Relaxed structures: Pnnm RuSb2(101) on P42/mnm SnO2(100)

2 cells of RuSb2(101) on 6 of SnO2(100), with [11-1] along [010]; the film is strained by +1.2% and −0.4% in the plane and −0.1% along its normal. The learned potential PET-MAD placed the film on the substrate, for up to three pairs of terminations. DFT then relaxed up to 6 Å on each side of the interface, with the rest of the substrate held and the rest of the film rigid, and the same atoms of each slab alone.

The interface (96 O, 32 Ru, 64 Sb and 48 Sn atoms), relaxed in r2SCAN+rVV10:
240
Lattice="0 9.5039 0 -9.6145 0 0 0 0 56" pbc="T T F"
O -6.41 1.725 7.502
O -3.206 1.725 7.502
O -0.001 1.725 7.502
O -6.41 6.477 7.502
O -3.206 6.477 7.502
O -0.001 6.477 7.502
Sn -8.013 2.321 8.537
Sn -4.808 2.321 8.537
Sn -1.603 2.321 8.537
Sn -8.013 7.073 8.537
Sn -4.808 7.073 8.537
Sn -1.603 7.073 8.537
O -6.41 3.425 9.396
O -3.205 3.425 9.396
O 0 3.425 9.396
O -6.41 8.177 9.396
O -3.205 8.177 9.396
O 0 8.177 9.396
O -8.013 0.973 10.054
O -4.809 0.973 10.054
O -1.604 0.973 10.054
O -8.013 5.725 10.054
O -4.809 5.725 10.054
O -1.604 5.725 10.054
Sn -6.411 0.005 10.938
Sn -3.206 0.005 10.938
Sn -0.001 0.005 10.938
Sn -6.411 4.757 10.938
Sn -3.206 4.757 10.938
Sn -0.001 4.757 10.938
O -8.013 3.822 11.846
O -4.809 3.822 11.846
O -1.604 3.822 11.846
O -8.013 8.574 11.846
O -4.809 8.574 11.846
O -1.604 8.574 11.846
O -6.41 1.451 12.398
O -3.205 1.451 12.398
O 0 1.451 12.398
O -6.41 6.203 12.398
O -3.205 6.203 12.398
O 0 6.203 12.398
Sn -8.012 2.376 13.31
Sn -4.807 2.376 13.31
Sn -1.602 2.376 13.31
Sn -8.012 7.128 13.31
Sn -4.807 7.128 13.31
Sn -1.602 7.128 13.31
O -6.41 3.3 14.234
O -3.205 3.3 14.234
O 0 3.3 14.234
O -6.41 8.052 14.234
O -3.205 8.052 14.234
O 0 8.052 14.234
O -8.012 0.923 14.763
O -4.807 0.923 14.763
O -1.602 0.923 14.763
O -8.012 5.676 14.763
O -4.807 5.676 14.763
O -1.602 5.676 14.763
Sn -6.41 0 15.686
Sn -3.205 0 15.686
Sn 0 0 15.686
Sn -6.41 4.752 15.686
Sn -3.205 4.752 15.686
Sn 0 4.752 15.686
O -8.012 3.828 16.61
O -4.807 3.828 16.61
O -1.602 3.828 16.61
O -8.012 8.58 16.61
O -4.807 8.58 16.61
O -1.602 8.58 16.61
O -6.41 1.452 17.139
O -3.205 1.452 17.139
O 0 1.452 17.139
O -6.41 6.204 17.139
O -3.205 6.204 17.139
O 0 6.204 17.139
Sn -8.012 2.376 18.062
Sn -4.807 2.376 18.062
Sn -1.602 2.376 18.062
Sn -8.012 7.128 18.062
Sn -4.807 7.128 18.062
Sn -1.602 7.128 18.062
O -6.41 3.3 18.986
O -3.205 3.3 18.986
O 0 3.3 18.986
O -6.41 8.052 18.986
O -3.205 8.052 18.986
O 0 8.052 18.986
O -8.012 0.923 19.515
O -4.807 0.923 19.515
O -1.602 0.923 19.515
O -8.012 5.676 19.515
O -4.807 5.676 19.515
O -1.602 5.676 19.515
Sn -6.41 0 20.438
Sn -3.205 0 20.438
Sn 0 0 20.438
Sn -6.41 4.752 20.438
Sn -3.205 4.752 20.438
Sn 0 4.752 20.438
O -8.005 3.836 21.306
O -8.01 8.571 21.288
O -4.798 3.84 21.393
O -1.614 3.833 21.39
O -4.795 8.575 21.39
O -1.623 8.566 21.363
O -0.075 1.474 21.841
O -6.33 1.453 21.88
O -6.374 6.181 21.897
O -0.031 6.156 21.914
O -3.191 1.444 21.969
O -3.224 6.208 21.953
Sn -8.013 2.348 22.632
Sn -8.016 7.12 22.688
Sn -4.747 2.427 22.89
Sn -1.617 2.388 22.91
Sn -4.799 7.133 22.898
Sn -1.641 7.146 22.863
O -9.595 8.12 23.544
O -9.525 3.302 23.648
O -6.469 8.094 23.623
O -6.481 3.256 23.689
O -8.09 0.82 23.912
O -3.163 3.359 23.876
O -3.224 8.069 23.925
O -7.933 5.789 24.23
O -4.794 1.005 24.412
O -1.579 5.742 24.364
O -1.598 0.947 24.496
O -4.843 5.731 24.451
Sn -6.513 0.121 24.928
Sn -9.524 4.802 24.985
Sn -6.392 4.652 25.135
Sn -9.589 9.451 25.076
Sn -3.167 4.779 25.587
Sn -3.331 9.43 25.584
O -4.982 3.485 25.992
O -1.203 3.728 26.048
O -0.401 7.82 26.124
O -5.356 8.47 26.054
O -8.005 0.346 26.309
O -7.996 4.278 26.271
Sb -4.435 2.721 27.888
Sb -9.226 7.42 27.937
Sb -0.977 3.958 28.078
Sb -5.67 8.697 28.074
Ru -3.32 0.328 28.313
Ru -8.177 5.03 28.384
Ru -3.281 5.013 28.418
Ru -8.023 0.233 28.459
Sb -0.882 1.204 28.735
Sb -5.736 5.952 28.727
Sb -7.147 2.64 28.812
Sb -2.325 7.404 28.777
Sb -4.563 0.376 30.672
Sb -3.242 3.744 30.686
Sb -9.394 5.118 30.693
Sb -8.042 8.491 30.701
Ru -2.16 1.365 31.128
Ru -6.979 6.115 31.134
Ru -6.981 1.378 31.157
Ru -2.199 6.133 31.165
Sb -9.386 2.387 31.642
Sb -5.956 3.743 31.645
Sb -4.593 7.136 31.632
Sb -1.148 8.49 31.644
Sb -3.494 1.399 33.449
Sb -8.301 6.151 33.449
Sb -6.938 0.047 33.454
Sb -2.131 4.798 33.454
Ru -5.891 2.425 33.964
Ru -1.083 2.426 33.964
Ru -5.89 7.178 33.964
Ru -1.084 7.176 33.964
Sb -0.036 0.051 34.474
Sb -8.287 3.463 34.48
Sb -4.843 4.803 34.474
Sb -3.479 8.215 34.48
Sb -5.862 1.111 36.272
Sb -2.418 2.463 36.267
Sb -1.054 5.862 36.272
Sb -7.225 7.215 36.267
Ru -4.815 3.489 36.782
Ru -0.006 3.49 36.781
Ru -4.813 8.242 36.781
Ru -0.007 8.24 36.782
Sb -8.574 1.115 37.292
Sb -7.21 4.527 37.298
Sb -3.767 5.867 37.292
Sb -2.403 9.279 37.298
Sb -4.785 2.175 39.09
Sb -1.341 3.527 39.084
Sb -9.592 6.926 39.09
Sb -6.149 8.279 39.084
Ru -8.544 4.554 39.599
Ru -3.738 4.553 39.6
Ru -8.546 9.304 39.6
Ru -3.737 9.306 39.599
Sb -1.326 0.839 40.116
Sb -7.498 2.179 40.11
Sb -6.134 5.591 40.116
Sb -2.691 6.931 40.11
Sb -3.709 3.239 41.907
Sb -0.265 4.591 41.902
Sb -8.516 7.99 41.907
Sb -5.072 9.343 41.902
Ru -7.469 0.865 42.418
Ru -2.661 0.866 42.417
Ru -7.468 5.618 42.417
Ru -2.662 5.616 42.418
Sb -0.25 1.903 42.933
Sb -6.421 3.243 42.928
Sb -5.057 6.655 42.933
Sb -1.614 7.995 42.928
Sb -3.965 0.918 44.745
Sb -2.6 4.31 44.745
Sb -8.772 5.67 44.745
Sb -7.407 9.062 44.745
Ru -6.377 1.906 45.206
Ru -1.591 1.926 45.206
Ru -6.398 6.677 45.206
Ru -1.569 6.658 45.206
Sb -8.759 2.953 45.689
Sb -5.328 4.321 45.689
Sb -3.951 7.705 45.689
Sb -0.521 9.072 45.689
Sb -6.229 0.684 47.713
Sb -2.808 2.072 47.717
Sb -1.421 5.436 47.713
Sb -7.615 6.824 47.717
Ru -0.349 3.005 47.921
Ru -5.278 3.116 47.924
Ru -5.156 7.757 47.921
Ru -0.47 7.867 47.924
Sb -9.044 0.663 48.478
Sb -7.638 4.016 48.476
Sb -4.237 5.415 48.478
Sb -2.831 8.768 48.476

The strained slab of Pnnm RuSb2(101) alone (32 Ru and 64 Sb atoms), relaxed in r2SCAN+rVV10:
96
Lattice="0 9.5039 0 -9.6145 0 0 0 0 33.6" pbc="T T F"
Sb -4.319 2.687 6.476
Sb -0.942 4.104 6.497
Sb -9.126 7.439 6.476
Sb -5.749 8.856 6.497
Ru -8.088 0.252 7.077
Ru -3.396 0.359 7.087
Ru -3.28 5.004 7.077
Ru -8.203 5.111 7.087
Sb -0.943 1.265 7.301
Sb -7.163 2.678 7.3
Sb -5.75 6.017 7.301
Sb -2.356 7.429 7.3
Sb -4.605 0.417 9.299
Sb -3.208 3.782 9.288
Sb -9.412 5.169 9.299
Sb -8.015 8.534 9.288
Ru -2.138 1.438 9.765
Ru -6.978 1.462 9.769
Ru -6.945 6.19 9.765
Ru -2.171 6.214 9.769
Sb -9.382 2.429 10.25
Sb -5.955 3.806 10.247
Sb -4.575 7.181 10.25
Sb -1.147 8.558 10.247
Sb -6.931 0.114 12.063
Sb -3.487 1.466 12.058
Sb -2.123 4.866 12.063
Sb -8.294 6.218 12.058
Ru -5.884 2.492 12.573
Ru -1.075 2.494 12.573
Ru -5.883 7.245 12.573
Ru -1.077 7.244 12.573
Sb -0.029 0.118 13.084
Sb -8.279 3.531 13.089
Sb -4.836 4.87 13.084
Sb -3.472 8.283 13.089
Sb -5.854 1.178 14.881
Sb -2.411 2.53 14.876
Sb -1.047 5.93 14.881
Sb -7.218 7.282 14.876
Ru -9.614 3.558 15.391
Ru -4.808 3.556 15.391
Ru -4.806 8.309 15.391
Ru 0 8.308 15.391
Sb -8.567 1.182 15.901
Sb -7.203 4.595 15.907
Sb -3.76 5.934 15.901
Sb -2.396 9.347 15.907
Sb -4.778 2.242 17.699
Sb -1.334 3.594 17.694
Sb -9.585 6.994 17.699
Sb -6.141 8.347 17.694
Ru -8.537 4.622 18.208
Ru -3.731 4.62 18.209
Ru -8.538 9.372 18.209
Ru -3.73 9.373 18.208
Sb -1.319 0.907 18.725
Sb -7.491 2.246 18.719
Sb -6.127 5.659 18.725
Sb -2.683 6.998 18.719
Sb -3.702 3.306 20.517
Sb -0.258 4.659 20.512
Sb -8.509 8.058 20.517
Sb -5.065 9.411 20.512
Ru -7.462 0.932 21.027
Ru -2.654 0.934 21.026
Ru -7.461 5.686 21.026
Ru -2.655 5.684 21.027
Sb -0.243 1.971 21.543
Sb -6.414 3.31 21.537
Sb -5.05 6.723 21.543
Sb -1.607 8.062 21.537
Sb -3.958 0.986 23.354
Sb -2.593 4.378 23.354
Sb -8.765 5.738 23.354
Sb -7.4 9.13 23.354
Ru -6.37 1.974 23.815
Ru -1.584 1.993 23.815
Ru -6.391 6.745 23.815
Ru -1.562 6.726 23.815
Sb -8.752 3.021 24.299
Sb -5.321 4.388 24.298
Sb -3.944 7.773 24.299
Sb -0.514 9.14 24.298
Sb -6.222 0.751 26.323
Sb -2.801 2.14 26.326
Sb -1.414 5.503 26.323
Sb -7.608 6.892 26.326
Ru -0.342 3.073 26.531
Ru -5.271 3.183 26.534
Ru -5.149 7.825 26.531
Ru -0.463 7.935 26.534
Sb -9.037 0.731 27.088
Sb -7.631 4.084 27.085
Sb -4.229 5.483 27.088
Sb -2.824 8.836 27.085
